Relaxed crystal structures

Ti3SnO8 (P2/m), relaxed in r2SCANh:
{"group": "P2/m", "cell": {"a": 9.258, "b": 3.005, "c": 4.623, "beta": 89.92}, "sites": [["Sn", "1a", 0, 0, 0], ["Ti", "1d", 0.5, 0, 0], ["Ti", "2n", 0.2567, 0.5, 0.5003], ["O", "2m", 0.1605, 0, 0.3124], ["O", "2m", 0.6486, 0, 0.3047], ["O", "2n", 0.1039, 0.5, 0.7949], ["O", "2n", 0.5955, 0.5, 0.8066]]}

Ti2Si2O7 (C2/m), no spin, relaxed in r2SCANh:
{"group": "C2/m", "cell": {"a": 6.315, "b": 7.91, "c": 4.862, "beta": 100.48}, "sites": [["Ti", "4g", 0, 0.3341, 0], ["Si", "4i", 0.2253, 0, 0.3995], ["O", "2c", 0, 0, 0.5], ["O", "4i", 0.3898, 0, 0.7007], ["O", "8j", 0.242, 0.1655, 0.2064]]}
